Relaxed structures from a DFT study of Hf on Si's site at the intrinsic stacking fault on (111) in SiC (F-43m)

They can include metastable forms, forms that only their symmetry keeps from distorting, and reference structures, such as a clean host or a free molecule. Many lattices were held, and may come from another functional. Learned potentials proposed many of the starting structures, and made any amorphous part.

A periodic cell with the fault and a point defect at one site (132 C, 1 Hf and 131 Si atoms), relaxed in r2SCAN:
264
Lattice="9.2362 -5.3325 0 0 10.6651 0 0 0 27.6685" pbc="T T T"
C 4.619 -2.667 1.879
C 7.698 -2.667 1.879
C 0.001 0 1.879
C 3.08 0 1.879
C 6.158 0 1.879
C 1.541 2.666 1.879
C 4.619 2.666 1.879
C 7.697 2.666 1.879
C 0.001 5.332 1.879
C 3.08 5.332 1.879
C 6.158 5.332 1.879
C 1.54 7.999 1.879
Si 6.159 -3.555 2.504
Si 1.54 -0.889 2.505
Si 4.619 -0.889 2.505
Si 7.698 -0.889 2.505
Si 0.001 1.777 2.505
Si 3.08 1.777 2.505
Si 6.158 1.777 2.505
Si 1.54 4.443 2.505
Si 4.619 4.443 2.505
Si 7.698 4.443 2.505
Si 0.001 7.11 2.504
Si 3.08 7.11 2.505
C 6.159 -3.555 4.389
C 1.54 -0.889 4.391
C 4.619 -0.889 4.391
C 7.698 -0.889 4.39
C 0.002 1.777 4.39
C 3.08 1.777 4.391
C 6.158 1.777 4.391
C 1.541 4.443 4.391
C 4.619 4.443 4.391
C 7.697 4.443 4.391
C 0.001 7.11 4.389
C 3.08 7.11 4.391
Si 7.698 -4.444 5.015
Si 3.08 -1.777 5.017
Si 6.158 -1.778 5.015
Si 1.541 0.888 5.018
Si 4.619 0.888 5.018
Si 7.697 0.889 5.015
Si 0.002 3.554 5.017
Si 3.08 3.554 5.018
Si 6.158 3.554 5.017
Si 1.54 6.221 5.015
Si 4.619 6.221 5.015
Si 0.001 8.887 5.015
C 7.698 -4.444 6.9
C 3.079 -1.777 6.903
C 6.158 -1.778 6.9
C 1.541 0.888 6.904
C 4.618 0.888 6.904
C 7.697 0.889 6.9
C 0.002 3.554 6.903
C 3.08 3.554 6.904
C 6.157 3.554 6.903
C 1.54 6.22 6.9
C 4.619 6.22 6.9
C 0.001 8.887 6.9
Si 7.697 -2.666 7.525
Si 0 0 7.527
Si 3.08 0.001 7.533
Si 6.159 -0.001 7.527
Si 1.542 2.665 7.533
Si 4.617 2.665 7.533
Si 7.698 2.667 7.525
Si -0.001 5.333 7.525
Si 3.079 5.333 7.527
Si 6.159 5.333 7.525
Si 1.54 7.997 7.525
Si 4.619 7.997 7.525
C 7.695 -2.665 9.408
C 0 0 9.411
C 3.079 0.001 9.423
C 6.158 -0.001 9.412
C 9.234 0.001 9.408
C 1.542 2.665 9.422
C 4.617 2.665 9.422
C 7.7 2.668 9.408
C 3.079 5.332 9.411
C 6.161 5.334 9.408
C 1.54 7.995 9.408
C 4.618 7.995 9.408
Si 6.158 -3.555 10.036
Si 9.23 -3.553 10.034
Si 4.62 -0.896 10.034
Si 7.697 -0.889 10.038
Si 6.164 1.779 10.034
Si 1.535 4.448 10.034
Si 4.624 4.448 10.034
Si 7.698 4.444 10.039
Si 0 7.11 10.036
Si 3.079 7.109 10.039
Si 1.538 9.769 10.034
Si 3.079 1.777 10.063
C 6.158 -3.555 11.92
C 9.222 -3.551 11.912
C 4.622 -0.905 11.912
C 7.697 -0.889 11.926
C 6.172 1.781 11.912
C 7.697 4.444 11.926
C 1.528 4.454 11.912
C 4.63 4.454 11.912
C 0 7.11 11.92
C 3.079 7.11 11.926
C 1.536 9.761 11.912
C 3.079 1.777 11.982
Si 1.494 0.862 12.539
Si 4.664 0.861 12.539
Si 3.079 3.607 12.539
Si 3.079 -1.778 12.555
Si 6.163 -1.785 12.559
Si 7.706 0.887 12.559
Si 9.231 3.547 12.559
Si 0 3.555 12.555
Si 6.158 3.554 12.555
Si 1.536 6.229 12.56
Si 4.622 6.229 12.56
Si 7.689 6.22 12.559
C 1.35 0.779 14.382
C 4.808 0.779 14.382
C 3.079 3.774 14.382
C 3.079 -1.769 14.451
C 6.184 -1.806 14.452
C 7.734 0.879 14.452
C 0.009 3.55 14.451
C 6.15 3.55 14.451
C 9.21 3.526 14.452
C 7.66 6.212 14.452
C 1.529 6.258 14.452
C 4.629 6.257 14.452
Hf 3.079 1.777 15.016
Si 6.158 -3.556 15.091
Si 9.188 -3.571 15.08
Si 4.656 -0.924 15.08
Si 7.704 -0.894 15.083
Si 6.206 1.762 15.08
Si 7.69 4.439 15.083
Si 1.529 4.493 15.08
Si 4.63 4.493 15.08
Si 0 7.109 15.091
Si 3.079 7.118 15.083
Si 1.502 9.741 15.08
C 6.158 -3.555 16.983
C 9.232 -3.559 16.978
C 4.623 -0.891 16.978
C 7.699 -0.89 16.977
C 6.162 1.774 16.978
C 1.541 4.448 16.978
C 4.618 4.448 16.978
C 7.696 4.442 16.977
C 0.001 7.11 16.983
C 3.079 7.111 16.977
C 1.535 9.774 16.978
C 3.079 1.777 17.124
Si 3.079 -1.777 17.603
Si 6.161 -1.779 17.61
Si 1.528 0.882 17.635
Si 4.63 0.882 17.635
Si 7.701 0.886 17.61
Si 0.001 3.554 17.604
Si 3.079 3.567 17.635
Si 6.158 3.554 17.604
Si 9.233 3.553 17.61
Si 1.541 6.225 17.61
Si 4.618 6.225 17.61
Si 7.694 6.218 17.61
C 3.079 -1.776 19.491
C 6.161 -1.778 19.496
C 1.528 0.881 19.516
C 4.631 0.881 19.516
C 7.699 0.886 19.496
C 0.002 3.554 19.492
C 3.079 3.569 19.516
C 6.156 3.553 19.491
C 9.234 3.554 19.496
C 1.541 6.223 19.496
C 4.617 6.223 19.496
C 7.696 6.219 19.496
Si 4.619 -2.665 20.122
Si 7.699 -2.668 20.122
Si 3.079 -0.001 20.128
Si 6.165 -0.004 20.134
Si 1.54 2.666 20.128
Si 4.619 2.666 20.128
Si 7.696 2.664 20.122
Si 0.003 5.332 20.122
Si 3.079 5.34 20.134
Si 6.156 5.331 20.122
Si 9.23 5.328 20.133
Si 1.54 8.001 20.122
C 4.619 -2.665 22.009
C 7.699 -2.668 22.009
C 3.08 -0.001 22.014
C 6.162 -0.003 22.017
C 1.54 2.666 22.013
C 4.62 2.666 22.013
C 7.696 2.665 22.009
C 0.002 5.331 22.009
C 3.08 5.337 22.017
C 6.157 5.331 22.009
C 9.233 5.33 22.017
C 1.54 8 22.009
Si 6.158 -3.556 22.635
Si 1.539 -0.889 22.639
Si 4.62 -0.889 22.639
Si 7.7 -0.891 22.639
Si 0.001 1.776 22.639
Si 3.08 1.777 22.638
Si 6.159 1.776 22.639
Si 1.541 4.444 22.639
Si 4.618 4.444 22.639
Si 7.695 4.442 22.639
Si 0.001 7.11 22.635
Si 3.079 7.112 22.639
C 6.159 -3.556 24.521
C 1.54 -0.89 24.525
C 4.619 -0.889 24.525
C 7.7 -0.89 24.524
C 0.001 1.777 24.524
C 3.08 1.777 24.524
C 6.159 1.777 24.524
C 1.541 4.444 24.524
C 4.619 4.444 24.525
C 7.696 4.442 24.524
C 0.001 7.109 24.521
C 3.08 7.111 24.524
Si 7.697 -4.445 25.149
Si 6.159 -1.778 25.149
Si 7.698 0.888 25.149
Si 1.54 6.221 25.15
Si 4.619 6.222 25.149
Si 0 8.887 25.149
Si 3.08 -1.777 25.151
Si 1.54 0.888 25.15
Si 4.619 0.888 25.15
Si 0.002 3.554 25.151
Si 3.08 3.555 25.15
Si 6.158 3.554 25.151
C 7.698 -4.444 27.035
C 3.08 -1.778 27.036
C 6.159 -1.778 27.035
C 1.54 0.888 27.036
C 4.619 0.888 27.036
C 7.698 0.888 27.035
C 0.001 3.554 27.036
C 3.08 3.554 27.036
C 6.158 3.554 27.036
C 1.54 6.221 27.036
C 4.619 6.221 27.035
C 0.001 8.887 27.035
Si 4.619 -2.666 27.662
Si 7.698 -2.667 27.661
Si 0.001 -0.001 27.662
Si 3.08 -0.001 27.662
Si 6.159 -0.001 27.661
Si 1.54 2.666 27.662
Si 4.619 2.666 27.662
Si 7.698 2.666 27.662
Si 0.001 5.332 27.662
Si 3.08 5.332 27.662
Si 6.158 5.332 27.662
Si 1.54 7.999 27.662

A periodic cell with the fault and a point defect at one site (132 C, 1 Hf and 131 Si atoms), relaxed in r2SCAN:
264
Lattice="9.2362 -5.3325 0 0 10.6651 0 0 0 27.6685" pbc="T T T"
C 4.618 -2.666 1.875
C 7.697 -2.666 1.875
C 0.001 0.001 1.874
C 3.079 0.001 1.874
C 6.158 0 1.875
C 1.54 2.666 1.874
C 4.619 2.667 1.875
C 7.697 2.666 1.875
C 0 5.333 1.875
C 3.079 5.333 1.875
C 6.158 5.333 1.875
C 1.54 7.999 1.875
Si 6.157 -3.555 2.501
Si 1.54 -0.888 2.5
Si 4.618 -0.888 2.499
Si 7.697 -0.888 2.501
Si 0 1.778 2.5
Si 3.079 1.778 2.5
Si 6.158 1.778 2.501
Si 1.54 4.443 2.499
Si 4.619 4.444 2.501
Si 7.698 4.444 2.499
Si 0 7.11 2.501
Si 3.079 7.11 2.501
C 6.157 -3.555 4.386
C 1.539 -0.889 4.385
C 4.616 -0.888 4.382
C 7.696 -0.889 4.386
C 0 1.777 4.385
C 3.078 1.777 4.385
C 6.158 1.778 4.386
C 1.539 4.441 4.382
C 4.619 4.444 4.386
C 7.699 4.445 4.382
C 0 7.109 4.386
C 3.078 7.109 4.386
Si 7.697 -4.444 5.01
Si 3.078 -1.778 5.01
Si 6.154 -1.776 5.008
Si 1.539 0.888 5.012
Si 4.618 0.888 5.01
Si 7.697 0.888 5.014
Si 0 3.555 5.01
Si 3.078 3.555 5.01
Si 6.161 3.557 5.008
Si 1.539 6.217 5.008
Si 4.618 6.221 5.014
Si 0 8.887 5.01
C 7.696 -4.443 6.895
C 6.149 -1.774 6.89
C 9.235 -1.779 6.895
C 1.539 0.888 6.898
C 4.617 0.889 6.895
C 7.696 0.888 6.901
C 3.079 3.553 6.895
C 6.165 3.559 6.891
C 1.539 6.212 6.89
C 4.618 6.221 6.901
C 0.001 8.886 6.895
C 3.077 8.886 6.895
Si 7.687 -2.661 7.51
Si 3.078 -0.001 7.523
Si 6.154 0.001 7.525
Si 1.539 2.666 7.523
Si 4.627 2.671 7.511
Si 7.699 2.667 7.525
Si -0.001 5.329 7.525
Si 3.079 5.328 7.525
Si 6.16 5.334 7.525
Si 1.539 7.987 7.511
Si 4.615 7.999 7.525
Si -0.001 10.664 7.523
C 7.675 -2.655 9.384
C 0.001 0 9.412
C 3.077 0 9.412
C 6.152 0.004 9.412
C 9.234 -0.008 9.413
C 1.539 2.664 9.412
C 4.639 2.678 9.384
C 7.703 2.668 9.413
C 3.08 5.325 9.413
C 6.162 5.336 9.413
C 1.539 7.973 9.384
C 4.611 8 9.413
Si 6.149 -3.55 10.038
Si 9.206 -3.539 10.01
Si 4.615 -0.888 10.042
Si 7.688 -0.886 10.038
Si 3.108 1.794 10.01
Si 6.165 1.782 10.038
Si 1.539 4.439 10.042
Si 4.626 4.447 10.038
Si 7.7 4.445 10.043
Si 0.001 7.1 10.038
Si 3.077 7.1 10.038
Si 1.539 9.741 10.01
C 9.072 -3.461 11.861
C 4.611 -0.885 11.933
C 7.672 -0.867 11.928
C 9.229 1.744 11.928
C 6.189 1.787 11.928
C 3.243 1.872 11.861
C 1.539 4.435 11.932
C 7.704 4.447 11.933
C 4.643 4.465 11.928
C 3.086 7.077 11.928
C 6.126 7.119 11.928
C 1.539 9.586 11.861
Si 6.149 -1.774 12.563
Si 9.202 -1.75 12.557
Hf 1.539 0.888 12.569
Si 4.66 0.903 12.557
Si 7.697 0.888 12.563
Si 9.229 3.51 12.557
Si 3.113 3.583 12.557
Si 6.166 3.559 12.563
Si 1.539 6.211 12.563
Si 4.618 6.22 12.563
Si 7.655 6.236 12.557
Si 3.087 8.842 12.557
C 7.696 -4.441 14.458
C 6.157 -1.777 14.458
C 9.233 -1.778 14.458
C 4.62 0.892 14.458
C 7.697 0.888 14.457
C 3.083 3.554 14.458
C 6.159 3.555 14.457
C 1.54 6.219 14.457
C 4.619 6.221 14.457
C 0.003 8.884 14.458
C 3.077 8.884 14.458
C 1.54 0.888 14.655
Si 6.155 -3.554 15.092
Si 9.218 -3.545 15.134
Si 4.618 -0.889 15.089
Si 7.694 -0.887 15.092
Si 3.098 1.788 15.134
Si 6.161 1.778 15.092
Si 1.54 4.442 15.089
Si 4.622 4.445 15.092
Si 7.698 4.444 15.089
Si 0 7.106 15.092
Si 3.08 7.106 15.092
Si 1.54 9.755 15.134
C 6.156 -3.554 16.984
C 9.221 -3.546 17.016
C 4.616 -0.887 16.984
C 7.696 -0.887 16.984
C 3.096 1.787 17.016
C 6.161 1.779 16.985
C 1.541 4.44 16.984
C 4.622 4.445 16.984
C 7.701 4.445 16.984
C 0.001 7.107 16.984
C 3.08 7.107 16.985
C 1.541 9.758 17.016
Si 6.157 -1.777 17.61
Si 9.233 -1.772 17.621
Si 1.541 0.889 17.612
Si 4.626 0.889 17.622
Si 7.698 0.889 17.611
Si 9.234 3.548 17.621
Si 3.084 3.561 17.621
Si 6.16 3.556 17.61
Si 1.54 6.219 17.61
Si 4.619 6.221 17.611
Si 7.691 6.222 17.622
Si 3.083 8.881 17.622
C 3.084 -1.779 19.503
C 6.159 -1.777 19.496
C 1.541 0.889 19.499
C 4.623 0.887 19.503
C 7.698 0.889 19.497
C 0.001 3.56 19.503
C 3.08 3.56 19.503
C 6.158 3.555 19.496
C 9.234 3.553 19.503
C 1.541 6.222 19.496
C 4.619 6.222 19.497
C 7.695 6.219 19.503
Si 4.622 -2.667 20.127
Si 7.698 -2.666 20.125
Si 0.001 0 20.126
Si 3.081 0 20.126
Si 6.161 -0.001 20.127
Si 1.541 2.667 20.126
Si 4.62 2.667 20.126
Si 7.696 2.666 20.127
Si 0.002 5.335 20.127
Si 3.08 5.335 20.127
Si 6.157 5.332 20.127
Si 1.541 7.999 20.126
C 4.621 -2.666 22.012
C 7.698 -2.666 22.011
C 0.001 0 22.011
C 3.081 0 22.011
C 6.16 0 22.012
C 1.541 2.667 22.011
C 4.62 2.667 22.011
C 7.697 2.666 22.012
C 0.002 5.335 22.012
C 3.08 5.335 22.012
C 6.158 5.332 22.012
C 1.541 7.999 22.011
Si 6.159 -3.555 22.637
Si 1.541 -0.888 22.637
Si 4.62 -0.888 22.637
Si 7.699 -0.888 22.637
Si 0.002 1.778 22.637
Si 3.08 1.778 22.637
Si 6.158 1.778 22.637
Si 1.541 4.445 22.637
Si 4.619 4.444 22.637
Si 7.698 4.444 22.637
Si 0.001 7.111 22.637
Si 3.081 7.112 22.637
C 6.159 -3.554 24.522
C 1.541 -0.888 24.522
C 4.62 -0.888 24.522
C 7.699 -0.888 24.522
C 0.001 1.778 24.522
C 3.08 1.778 24.522
C 6.158 1.778 24.522
C 1.541 4.445 24.522
C 4.619 4.445 24.522
C 7.698 4.444 24.522
C 0.001 7.111 24.522
C 3.08 7.111 24.522
Si 7.698 -4.443 25.148
Si 3.08 -1.777 25.148
Si 6.159 -1.777 25.148
Si 1.541 0.89 25.147
Si 4.619 0.89 25.148
Si 7.698 0.89 25.148
Si 0.001 3.556 25.148
Si 3.08 3.556 25.148
Si 6.159 3.556 25.148
Si 1.541 6.222 25.148
Si 4.619 6.222 25.148
Si 0.001 8.889 25.148
C 7.698 -4.443 27.033
C 3.08 -1.777 27.033
C 6.158 -1.777 27.033
C 1.54 0.889 27.032
C 4.619 0.889 27.033
C 7.698 0.889 27.033
C 0.001 3.556 27.033
C 3.08 3.556 27.033
C 6.158 3.556 27.033
C 1.54 6.222 27.033
C 4.619 6.222 27.033
C 0.001 8.888 27.033
Si 4.619 -2.666 27.658
Si 7.698 -2.666 27.659
Si 0.001 0.001 27.658
Si 3.079 0.001 27.658
Si 6.158 0.001 27.658
Si 1.54 2.667 27.658
Si 4.619 2.667 27.659
Si 7.698 2.667 27.658
Si 0.001 5.333 27.658
Si 3.08 5.333 27.658
Si 6.158 5.333 27.658
Si 1.54 7.999 27.659

A periodic cell with the fault and a point defect at one site (132 C, 1 Hf and 131 Si atoms), relaxed in r2SCAN:
264
Lattice="9.2362 -5.3325 0 0 10.6651 0 0 0 27.6685" pbc="T T T"
C 4.62 -2.667 1.881
C 7.699 -2.667 1.882
C 0.001 -0.001 1.882
C 3.08 -0.001 1.882
C 6.159 -0.001 1.881
C 1.541 2.666 1.882
C 4.619 2.665 1.882
C 7.698 2.665 1.881
C 0.001 5.332 1.881
C 3.08 5.332 1.881
C 6.158 5.332 1.881
C 1.541 7.999 1.882
Si 6.159 -3.556 2.507
Si 1.541 -0.889 2.508
Si 4.62 -0.89 2.507
Si 7.698 -0.89 2.507
Si 0.002 1.777 2.508
Si 3.08 1.777 2.508
Si 6.158 1.777 2.507
Si 1.541 4.443 2.507
Si 4.619 4.443 2.507
Si 7.698 4.443 2.507
Si 0.001 7.11 2.507
Si 3.08 7.11 2.507
C 6.159 -3.556 4.393
C 1.541 -0.889 4.393
C 4.62 -0.889 4.393
C 7.698 -0.889 4.393
C 0.002 1.777 4.393
C 3.08 1.777 4.393
C 6.158 1.777 4.393
C 1.541 4.444 4.393
C 4.619 4.443 4.393
C 7.698 4.443 4.393
C 0.001 7.11 4.393
C 3.08 7.11 4.393
Si 7.698 -4.444 5.019
Si 3.08 -1.778 5.019
Si 6.159 -1.778 5.019
Si 1.541 0.888 5.02
Si 4.619 0.888 5.019
Si 7.698 0.888 5.018
Si 0.001 3.554 5.019
Si 3.08 3.554 5.019
Si 6.158 3.554 5.019
Si 1.541 6.221 5.019
Si 4.619 6.221 5.018
Si 0.001 8.887 5.019
C 7.698 -4.445 6.904
C 3.08 -1.777 6.904
C 6.159 -1.778 6.904
C 1.54 0.888 6.905
C 4.619 0.888 6.904
C 7.698 0.888 6.902
C 0.001 3.554 6.904
C 3.079 3.554 6.904
C 6.158 3.554 6.904
C 1.54 6.222 6.904
C 4.619 6.221 6.902
C 0.001 8.888 6.904
Si 4.619 -2.667 7.528
Si 7.699 -2.667 7.531
Si 0.001 0 7.531
Si 3.079 0 7.531
Si 6.159 0 7.529
Si 1.54 2.665 7.531
Si 4.618 2.665 7.531
Si 7.698 2.665 7.528
Si 0.001 5.332 7.528
Si 3.08 5.332 7.529
Si 6.158 5.332 7.528
Si 1.54 7.999 7.531
C 4.618 -2.667 9.412
C 7.699 -2.668 9.417
C 0.001 0 9.418
C 3.079 0 9.418
C 6.158 0 9.412
C 1.54 2.665 9.418
C 4.617 2.665 9.417
C 7.698 2.665 9.412
C 0 5.332 9.412
C 3.08 5.332 9.412
C 6.158 5.332 9.412
C 1.54 8 9.417
Si 6.157 -3.555 10.038
Si 1.54 -0.887 10.046
Si 4.62 -0.89 10.038
Si 7.697 -0.889 10.038
Si 0.002 1.776 10.046
Si 3.077 1.776 10.046
Si 6.159 1.777 10.038
Si 1.54 4.445 10.038
Si 4.619 4.444 10.038
Si 7.696 4.442 10.038
Si 0 7.109 10.038
Si 3.079 7.109 10.038
C 6.155 -3.555 11.921
C 1.539 -0.888 11.936
C 4.621 -0.891 11.92
C 7.695 -0.888 11.921
C 0.001 1.776 11.936
C 3.077 1.776 11.936
C 6.159 1.778 11.921
C 1.539 4.446 11.92
C 4.62 4.444 11.921
C 7.694 4.442 11.92
C 0 7.107 11.921
C 3.079 7.107 11.921
Si 6.159 -1.779 12.556
Si 1.539 0.888 12.578
Si 4.625 0.885 12.55
Si 7.697 0.888 12.555
Si -0.001 3.562 12.55
Si 3.079 3.562 12.55
Si 6.156 3.554 12.556
Si 9.23 3.55 12.551
Si 1.539 6.222 12.556
Si 4.618 6.221 12.555
Si 7.69 6.217 12.55
Si 3.085 8.883 12.55
C 6.159 -1.779 14.449
C 9.233 -1.762 14.433
C 4.634 0.882 14.433
C 7.697 0.888 14.443
C 9.223 3.544 14.433
C 3.081 3.571 14.433
C 6.156 3.553 14.449
C 1.539 6.222 14.449
C 4.618 6.221 14.443
C 7.681 6.215 14.433
C 3.092 8.876 14.433
C 1.539 0.888 14.501
Si 9.19 -3.53 15.057
Si 4.619 -0.89 15.076
Si 7.692 -0.882 15.081
Si 3.124 1.803 15.057
Si 6.166 1.777 15.081
Si 9.232 1.769 15.081
Si 1.539 4.444 15.076
Si 7.695 4.442 15.076
Si 4.622 4.45 15.081
Si 3.082 7.101 15.081
Si 6.149 7.11 15.081
Si 1.539 9.723 15.057
C 9.048 -3.448 16.9
C 3.266 1.885 16.9
C 1.539 9.559 16.9
C 4.611 -0.886 16.97
C 7.672 -0.863 16.975
C 9.225 1.742 16.975
C 6.193 1.785 16.975
C 1.539 4.435 16.97
C 7.703 4.447 16.97
C 4.643 4.47 16.975
C 3.089 7.074 16.975
C 6.122 7.117 16.975
Hf 1.539 0.888 17.536
Si 6.151 -1.775 17.601
Si 9.203 -1.743 17.598
Si 4.665 0.899 17.597
Si 7.697 0.888 17.608
Si 9.222 3.508 17.598
Si 3.112 3.589 17.598
Si 6.164 3.558 17.601
Si 1.539 6.213 17.601
Si 4.618 6.22 17.608
Si 7.649 6.232 17.598
Si 3.092 8.84 17.597
C 6.156 -1.778 19.49
C 9.235 -1.776 19.49
C 4.621 0.887 19.49
C 7.697 0.888 19.496
C 3.08 3.556 19.49
C 6.158 3.555 19.49
C 9.235 3.552 19.49
C 1.539 6.219 19.49
C 4.618 6.22 19.496
C 7.694 6.22 19.49
C 3.08 8.884 19.49
C 1.539 0.888 19.649
Si 4.62 -2.668 20.123
Si 7.696 -2.667 20.119
Si 3.089 -0.007 20.15
Si 6.159 -0.002 20.123
Si 4.619 2.666 20.119
Si 7.695 2.664 20.123
Si 0 5.333 20.123
Si 3.079 5.334 20.123
Si 6.156 5.33 20.123
Si 9.226 5.326 20.15
Si 1.539 7.997 20.119
Si 1.539 2.677 20.15
C 4.621 -2.668 22.011
C 7.698 -2.668 22.007
C 3.093 -0.009 22.032
C 6.159 -0.003 22.01
C 1.54 2.681 22.032
C 4.618 2.665 22.007
C 7.695 2.665 22.01
C 0.001 5.334 22.01
C 3.078 5.334 22.01
C 6.156 5.33 22.01
C 9.223 5.323 22.032
C 1.54 7.999 22.007
Si 4.626 -0.894 22.648
Si 7.699 -0.89 22.636
Si -0.001 1.777 22.642
Si 3.08 1.777 22.642
Si 6.157 1.775 22.636
Si 4.617 4.442 22.636
Si 7.69 4.438 22.648
Si 1.54 4.451 22.648
Si 0 7.111 22.636
Si 3.08 7.111 22.636
Si 6.159 7.107 22.636
Si 1.54 9.774 22.642
C 6.159 -3.557 24.524
C 4.623 -0.892 24.532
C 7.699 -0.89 24.523
C 0 1.777 24.528
C 3.08 1.777 24.528
C 6.157 1.776 24.523
C 1.54 4.448 24.532
C 4.618 4.442 24.523
C 7.693 4.44 24.532
C 0.001 7.11 24.523
C 3.08 7.11 24.523
C 1.54 9.775 24.528
Si 7.698 0.888 25.15
Si 4.619 6.22 25.15
Si 3.081 -1.779 25.153
Si 6.161 -1.78 25.154
Si 1.54 0.888 25.152
Si 4.619 0.887 25.153
Si 0.001 3.555 25.153
Si 3.079 3.555 25.153
Si 6.155 3.552 25.154
Si 1.54 6.224 25.154
Si 7.697 6.219 25.153
Si -0.001 8.886 25.153
C 7.698 -4.445 27.039
C 3.08 -1.779 27.038
C 6.16 -1.779 27.039
C 1.54 0.888 27.038
C 4.619 0.888 27.038
C 7.698 0.888 27.036
C 0.001 3.555 27.039
C 3.08 3.555 27.038
C 6.157 3.553 27.039
C 1.54 6.222 27.039
C 4.619 6.22 27.036
C 0.001 8.886 27.038
Si 4.62 -2.667 27.664
Si 7.699 -2.668 27.665
Si 0.001 -0.001 27.664
Si 3.08 -0.001 27.664
Si 6.159 -0.001 27.664
Si 1.54 2.666 27.664
Si 4.618 2.665 27.665
Si 7.697 2.665 27.664
Si 0.001 5.332 27.664
Si 3.08 5.332 27.664
Si 6.158 5.331 27.664
Si 1.54 7.999 27.665
